Relaxed surfaces of FeIr5 (Cmmm)

Miller indices refer to the conventional cell with roughly a = 3.9 Å, b = 11.5 Å, c = 3.8 Å. A slab's termination, or an adsorbate's site, needn't be the most stable one. Unless it was free, the lattice is the bulk crystal's, which may come from another functional.

A (131) slab (10 Fe and 50 Ir atoms), relaxed in r2SCAN:
60
Lattice="8.1104 0 0 -2.7147 9.3421 0 0 0 23.1539" pbc="T T F"
Ir 0.026 1.527 7.229
Ir 2.688 1.523 7.218
Fe 5.387 1.533 7.229
Ir 1.345 3.887 7.212
Ir 4.088 3.895 7.215
Ir 6.741 3.902 7.232
Fe -0.026 6.204 7.229
Ir 2.724 6.198 7.229
Ir 5.386 6.194 7.218
Ir -1.324 8.566 7.215
Ir 1.328 8.573 7.232
Ir 4.043 8.558 7.212
Ir 1.377 2.307 9.378
Ir 4.069 2.313 9.378
Ir 6.745 2.324 9.366
Ir 2.713 4.647 9.363
Ir -0.01 4.663 9.368
Fe 5.398 4.653 9.377
Ir -1.343 6.984 9.378
Ir 1.332 6.995 9.366
Ir 4.075 6.978 9.378
Ir -2.7 9.318 9.363
Fe -0.015 9.324 9.377
Ir 2.688 9.334 9.368
Ir 1.366 0.748 11.577
Ir 6.772 0.74 11.568
Ir 4.07 0.756 11.586
Ir 0.015 3.079 11.59
Fe 2.715 3.083 11.577
Ir 5.414 3.087 11.564
Ir -1.342 5.427 11.586
Ir 1.359 5.411 11.568
Ir 4.064 5.419 11.577
Ir 0.002 7.759 11.564
Ir 2.713 7.75 11.59
Fe 5.413 7.754 11.577
Fe 0.031 1.514 13.777
Ir 2.716 1.52 13.791
Ir 5.439 1.504 13.786
Ir 6.795 3.843 13.788
Ir 1.36 3.854 13.775
Ir 4.052 3.86 13.776
Ir 0.027 6.175 13.786
Fe 2.729 6.185 13.777
Ir 5.414 6.191 13.791
Ir -1.36 8.531 13.776
Ir 1.382 8.514 13.788
Ir 4.058 8.525 13.775
Ir 1.341 2.272 15.938
Ir 4.084 2.28 15.942
Ir 6.799 2.265 15.922
Fe 0.043 4.634 15.925
Ir 2.742 4.644 15.936
Ir 5.403 4.64 15.925
Ir 1.387 6.936 15.922
Ir 4.039 6.943 15.938
Ir -1.328 6.951 15.942
Ir -2.671 9.315 15.936
Ir -0.009 9.311 15.925
Fe 2.74 9.305 15.925

A (111) slab (8 Fe and 40 Ir atoms), relaxed in r2SCAN:
48
Lattice="6.0502 0 0 2.411 10.5155 0 0 0 23.9533" pbc="T T F"
Ir 1.688 1.012 7.275
Ir 2.304 3.593 7.313
Ir 2.893 6.27 7.275
Ir 3.509 8.851 7.313
Fe 6.018 2.745 8.121
Fe 7.224 8.002 8.121
Ir 5.429 0.146 8.15
Ir 6.634 5.403 8.15
Ir 3.633 1.924 8.809
Ir 4.264 4.554 8.797
Ir 4.839 7.182 8.809
Ir 5.47 9.812 8.797
Ir 1.186 1.097 9.826
Ir 1.793 3.723 9.83
Ir 2.391 6.354 9.826
Ir 2.999 8.981 9.83
Fe 4.821 0.264 10.705
Ir 5.425 2.896 10.666
Fe 6.027 5.521 10.705
Ir 6.631 8.154 10.666
Ir 3.035 2.052 11.527
Ir 4.241 7.31 11.527
Ir 3.651 4.677 11.553
Ir 4.857 9.935 11.553
Ir 0.604 1.231 12.426
Ir 1.193 3.864 12.401
Ir 1.809 6.489 12.426
Ir 2.399 9.122 12.401
Fe 4.868 3.02 13.248
Fe 6.074 8.277 13.248
Ir 4.264 0.387 13.287
Ir 5.469 5.645 13.287
Ir 2.454 2.187 14.127
Ir 3.051 4.818 14.124
Ir 3.659 7.444 14.127
Ir 4.257 10.076 14.124
Ir 6.056 1.359 15.144
Ir 7.261 6.617 15.144
Ir 6.631 3.987 15.156
Ir 7.836 9.245 15.156
Fe 3.671 0.539 15.832
Ir 4.261 3.138 15.803
Fe 4.877 5.796 15.832
Ir 5.466 8.395 15.803
Ir 2.541 4.948 16.64
Ir 3.746 10.206 16.64
Ir 1.951 2.271 16.679
Ir 3.157 7.529 16.679

A (261) slab (10 Fe and 50 Ir atoms, net moment 0.9 μB), relaxed in r2SCAN with the first 24 atoms held:
60
Lattice="8.1104 0 0 2.6978 8.0839 0 0 0 26.4309" pbc="T T F"
Ir 4.064 7.619 10.991
Ir 6.758 7.622 10.982
Ir 9.48 7.615 10.999
Fe 2.715 5.372 11.627
Ir 5.418 5.372 11.627
Ir 8.122 5.372 11.627
Ir 1.366 3.125 12.264
Ir 4.06 3.128 12.256
Ir 6.782 3.121 12.273
Ir 2.72 0.878 12.901
Ir 5.424 0.878 12.901
Fe 8.127 0.878 12.901
Ir 4.06 6.718 13.529
Ir 6.782 6.711 13.547
Ir 9.476 6.714 13.538
Ir 2.72 4.467 14.175
Ir 5.424 4.467 14.175
Fe 8.127 4.467 14.175
Ir 1.362 2.224 14.803
Ir 4.084 2.217 14.821
Ir 6.778 2.22 14.812
Ir 2.72 8.057 15.449
Ir 5.424 8.057 15.449
Fe 8.127 8.057 15.449
Ir 6.702 4.844 7.309
Ir 4.13 4.861 7.31
Ir 9.438 4.873 7.267
Ir 2.683 2.695 7.88
Fe 5.356 2.669 7.895
Ir 8.117 2.698 7.869
Ir 1.376 0.5 8.493
Ir 4.028 0.51 8.508
Ir 6.771 0.512 8.474
Ir 2.684 6.333 8.974
Ir 8.12 6.333 8.998
Fe 5.385 6.327 9.078
Ir 1.383 4.053 9.748
Ir 6.744 4.054 9.744
Ir 4.061 4.051 9.751
Fe 2.695 1.783 10.38
Ir 5.406 1.796 10.364
Ir 8.13 1.767 10.377
Ir 4.101 5.817 16.08
Ir 6.769 5.824 16.06
Ir 9.461 5.833 16.067
Ir 2.739 3.543 16.712
Fe 5.453 3.56 16.68
Ir 8.129 3.571 16.672
Ir 1.393 1.263 17.441
Ir 4.098 1.281 17.405
Ir 6.794 1.267 17.472
Ir 2.708 7.105 17.939
Fe 5.462 7.147 17.931
Ir 8.159 7.139 17.926
Ir 4.109 4.884 18.545
Ir 6.757 4.899 18.572
Ir 9.508 4.891 18.579
Fe 2.78 2.73 19.105
Ir 5.465 2.742 19.116
Ir 8.135 2.76 19.135

A (151) slab (12 Fe and 60 Ir atoms), relaxed in r2SCAN:
72
Lattice="9.7286 0 0 -4.4666 9.8203 0 0 0 24.2279" pbc="T T F"
Ir 2.335 1.074 7.291
Ir 1.211 3.51 7.315
Ir 0.101 5.984 7.291
Ir -1.023 8.42 7.315
Ir 4.847 0.745 7.827
Fe 3.75 3.181 7.825
Ir 2.614 5.655 7.827
Fe 1.516 8.091 7.825
Ir 7.504 0.462 8.4
Ir 6.373 2.918 8.392
Ir 5.27 5.373 8.4
Ir 4.14 7.828 8.392
Ir 0.386 0.194 8.826
Ir -0.741 2.611 8.822
Ir -1.847 5.105 8.826
Ir -2.974 7.521 8.822
Ir 1.884 2.327 9.518
Fe 0.747 4.784 9.508
Ir -0.349 7.238 9.518
Fe -1.486 9.694 9.508
Ir 4.512 2.061 10.096
Ir 3.401 4.504 10.078
Ir 2.278 6.971 10.096
Ir 1.168 9.414 10.078
Ir 7.156 1.784 10.698
Ir 6.038 4.24 10.672
Ir 4.923 6.695 10.698
Ir 3.805 9.15 10.672
Fe 0.019 1.484 11.202
Ir -1.086 3.948 11.211
Fe -2.214 6.394 11.202
Ir -3.319 8.858 11.211
Ir 2.644 1.2 11.82
Ir 1.539 3.657 11.796
Ir 0.411 6.11 11.82
Ir -0.695 8.567 11.796
Ir 5.267 0.908 12.432
Ir 4.161 3.365 12.408
Ir 3.034 5.818 12.432
Ir 1.928 8.275 12.408
Ir 7.891 0.617 13.017
Fe 6.786 3.081 13.026
Ir 5.658 5.527 13.017
Fe 4.553 7.991 13.026
Ir -0.351 2.781 13.53
Ir -2.584 7.691 13.53
Ir 0.767 0.325 13.556
Ir -1.466 5.235 13.556
Ir 3.404 0.061 14.15
Ir 2.294 2.504 14.132
Ir 1.171 4.972 14.15
Ir 0.06 7.415 14.132
Ir 4.921 2.238 14.71
Fe 3.825 4.691 14.72
Ir 2.688 7.148 14.71
Fe 1.592 9.601 14.72
Ir 7.546 1.954 15.406
Ir 6.42 4.371 15.402
Ir 5.313 6.864 15.406
Ir 4.186 9.281 15.402
Ir 0.432 1.647 15.836
Ir -0.698 4.103 15.828
Ir -1.801 6.557 15.836
Ir -2.931 9.013 15.828
Fe 3.056 1.384 16.402
Ir 1.958 3.82 16.401
Fe 0.822 6.294 16.402
Ir -0.275 8.73 16.401
Ir 5.595 1.055 16.913
Ir 4.471 3.491 16.937
Ir 3.361 5.966 16.913
Ir 2.237 8.401 16.937

A (130) slab (8 Fe and 40 Ir atoms), relaxed in r2SCAN:
48
Lattice="7.6184 0 0 0 8.1104 0 0 0 25.1526" pbc="T T F"
Ir 5.714 6.736 7.31
Ir 5.714 1.404 7.353
Ir 5.714 3.987 7.365
Ir 3.861 8.104 8.55
Ir 7.566 8.103 8.549
Fe 3.816 2.74 8.618
Fe 7.612 2.739 8.618
Ir 3.838 5.416 8.606
Ir 7.589 5.416 8.606
Ir 1.904 6.76 9.737
Ir 1.905 1.331 9.762
Ir 1.904 4.063 9.774
Ir 5.714 1.373 9.92
Ir 5.714 4.041 9.943
Ir 5.714 6.713 9.933
Ir 0.006 2.691 11.235
Ir 3.803 2.691 11.235
Fe 0.017 5.407 11.25
Ir 0.031 8.091 11.228
Ir 3.778 8.091 11.228
Fe 3.792 5.407 11.25
Ir 1.905 1.325 12.555
Ir 5.714 1.32 12.602
Ir 1.904 4.059 12.55
Ir 5.714 4.054 12.597
Ir 1.905 6.74 12.562
Ir 5.714 6.749 12.591
Ir 3.815 2.688 13.918
Ir 7.612 2.688 13.918
Ir 3.84 5.398 13.924
Ir 7.587 5.398 13.925
Fe 3.827 8.082 13.903
Fe 7.601 8.082 13.903
Ir 1.905 1.338 15.21
Ir 1.905 4.006 15.232
Ir 1.904 6.776 15.219
Ir 5.714 1.316 15.378
Ir 5.714 4.048 15.391
Ir 5.714 6.729 15.415
Fe 0.006 2.64 16.535
Fe 3.803 2.639 16.535
Ir 0.029 8.073 16.547
Ir 3.78 8.073 16.546
Ir 0.052 5.386 16.604
Ir 3.757 5.386 16.603
Ir 1.905 1.392 17.788
Ir 1.905 3.975 17.8
Ir 1.905 6.753 17.843

A (010) slab (4 Fe and 20 Ir atoms), relaxed in r2SCAN:
24
Lattice="3.8193 0 0 0 7.6184 0 0 0 23.8882" pbc="T T F"
Ir 0 0 7.248
Ir 0 3.809 7.248
Ir 1.91 1.905 7.255
Ir 1.91 5.714 7.255
Fe 1.91 0 9.008
Fe 1.91 3.809 9.008
Ir 0 1.905 9.069
Ir 0 5.714 9.069
Ir 0 0 11.006
Ir 1.91 1.905 10.965
Ir 0 3.809 11.006
Ir 1.91 5.714 10.965
Ir 1.91 0 12.882
Ir 0 1.905 12.923
Ir 1.91 3.809 12.882
Ir 0 5.714 12.923
Ir 1.91 1.905 14.819
Ir 1.91 5.714 14.819
Fe 0 0 14.88
Fe 0 3.809 14.88
Ir 1.91 0 16.641
Ir 0 1.905 16.633
Ir 1.91 3.809 16.641
Ir 0 5.714 16.633

A (001) slab (4 Fe and 20 Ir atoms), relaxed in r2SCAN with the first 12 atoms held:
24
Lattice="3.8193 0 0 1.9096 5.7409 0 0 0 27.6522" pbc="T T F"
Fe 0 0 10.969
Ir 1.91 1.914 10.969
Ir 3.819 3.827 10.969
Ir 1.91 0 12.874
Ir 3.819 1.9 12.874
Ir 1.91 3.841 12.874
Fe 0 0 14.778
Ir 1.91 1.914 14.778
Ir 3.819 3.827 14.778
Ir 1.91 0 16.683
Ir 3.819 1.9 16.683
Ir 1.91 3.841 16.683
Fe 0 0 7.222
Ir 1.909 1.924 7.229
Ir 3.819 3.817 7.229
Ir 3.819 1.884 9.029
Ir 1.91 3.857 9.029
Ir 1.91 0 9.065
Fe 0 0 18.577
Ir 1.909 1.929 18.605
Ir 3.82 3.812 18.605
Ir 1.91 0 20.37
Ir 3.819 1.867 20.41
Ir 1.91 3.874 20.41

A (110) slab (6 Fe and 30 Ir atoms), relaxed in r2SCAN:
36
Lattice="6.0502 0 0 0 7.6184 0 0 0 25.1921" pbc="T T F"
Fe 6.008 3.809 7.438
Ir 1.821 1.946 7.875
Ir 1.821 5.673 7.875
Ir 3.629 0 8.482
Ir 3.653 3.809 8.458
Ir 5.449 1.878 8.952
Ir 5.449 5.741 8.952
Ir 1.231 0 9.495
Ir 1.222 3.809 9.601
Ir 3.074 1.901 10.181
Ir 3.074 5.718 10.181
Fe 4.841 0 10.806
Fe 4.855 3.809 10.806
Ir 0.608 1.899 11.386
Ir 0.608 5.719 11.386
Ir 2.417 0 11.996
Ir 2.428 3.809 12.004
Ir 4.242 1.905 12.596
Ir 4.242 5.714 12.596
Ir 0.006 0 13.188
Ir 0.017 3.809 13.196
Ir 1.825 1.91 13.807
Ir 1.825 5.708 13.807
Fe 3.629 0 14.386
Fe 3.642 3.809 14.386
Ir 5.41 1.909 15.011
Ir 5.41 5.71 15.011
Ir 1.212 0 15.591
Ir 1.203 3.809 15.697
Ir 3.035 1.932 16.241
Ir 3.035 5.687 16.241
Ir 4.831 0 16.734
Ir 4.855 3.809 16.71
Ir 0.613 1.864 17.317
Ir 0.613 5.755 17.317
Fe 2.476 0 17.754

A (221) slab (8 Fe and 40 Ir atoms, net moment 0.1 μB), relaxed in r2SCAN with the first 18 atoms held:
48
Lattice="6.0502 0 0 1.2055 8.4365 0 0 0 27.1378" pbc="T T F"
Fe 4.845 5.323 11.251
Ir 3.041 7.3 11.527
Ir 6.058 0.845 11.796
Ir 4.242 2.825 12.069
Ir 2.426 4.804 12.342
Ir 6.648 6.785 12.611
Fe 3.639 0.326 12.887
Ir 1.836 2.304 13.164
Ir 6.058 4.285 13.433
Ir 4.242 6.264 13.705
Ir 2.426 8.244 13.978
Ir 5.442 1.789 14.247
Fe 3.639 3.766 14.523
Ir 1.836 5.744 14.8
Ir 6.058 7.725 15.069
Ir 3.036 1.268 15.342
Ir 1.221 3.247 15.614
Ir 5.442 5.228 15.883
Ir 5.389 1.039 7.371
Ir 3.604 2.851 7.612
Ir 1.819 4.803 7.841
Fe 6.044 6.892 8.118
Ir 3.071 0.393 8.324
Ir 1.223 2.362 8.455
Ir 5.443 4.405 8.793
Ir 3.632 6.345 9.017
Ir 1.838 8.306 9.268
Fe 4.818 1.879 9.702
Ir 3.054 3.873 9.924
Ir 1.223 5.872 10.162
Ir 5.452 7.823 10.461
Ir 2.42 1.363 10.737
Ir 0.582 3.343 10.964
Fe 3.654 7.201 16.151
Ir 0.666 0.736 16.423
Ir 4.83 2.744 16.655
Ir 3.006 4.688 16.976
Ir 1.214 6.661 17.237
Ir 4.221 0.229 17.489
Fe 2.407 2.258 17.791
Ir 0.604 4.179 18.128
Ir 4.854 6.171 18.389
Ir 3.064 8.155 18.641
Ir 6.041 1.728 18.817
Ir 4.248 3.662 19.055
Fe 2.442 5.701 19.227
Ir 6.693 7.731 19.554
Ir 3.663 1.214 19.775

A (130) slab (8 Fe and 40 Ir atoms), relaxed in r2SCAN with the first 24 atoms held:
48
Lattice="7.6184 0 0 0 8.1104 0 0 0 23.7915" pbc="T T F"
Ir 0 2.687 9.863
Ir 3.809 2.687 9.863
Ir 0 5.39 9.863
Ir 3.809 5.39 9.863
Fe 0 8.093 9.863
Fe 3.809 8.093 9.863
Ir 1.905 1.332 11.215
Ir 5.714 1.332 11.215
Ir 1.905 4.026 11.225
Ir 5.714 4.026 11.225
Ir 1.905 6.748 11.206
Ir 5.714 6.748 11.206
Fe 0 2.681 12.567
Fe 3.809 2.681 12.567
Ir 0 5.384 12.567
Ir 3.809 5.384 12.567
Ir 0 8.088 12.567
Ir 3.809 8.088 12.567
Ir 1.905 1.336 13.909
Ir 5.714 1.336 13.909
Ir 1.905 4.03 13.919
Ir 5.714 4.03 13.919
Ir 1.905 6.724 13.928
Ir 5.714 6.724 13.928
Ir 0 2.696 7.248
Ir 3.809 2.696 7.248
Ir 0 0.023 7.297
Ir 3.809 0.023 7.297
Fe 0 5.444 7.33
Fe 3.809 5.444 7.33
Ir 1.905 1.357 8.323
Ir 5.714 1.357 8.323
Ir 1.905 4.065 8.422
Ir 5.714 4.065 8.422
Ir 1.905 6.759 8.468
Ir 5.714 6.759 8.468
Fe 0 5.356 15.268
Fe 3.809 5.356 15.268
Ir 0 2.668 15.359
Ir 3.809 2.668 15.359
Ir 0 8.089 15.37
Ir 3.809 8.089 15.37
Ir 1.905 1.31 16.536
Ir 5.714 1.31 16.536
Ir 1.905 4.09 16.495
Ir 5.714 4.09 16.495
Ir 1.905 6.665 16.501
Ir 5.714 6.665 16.501
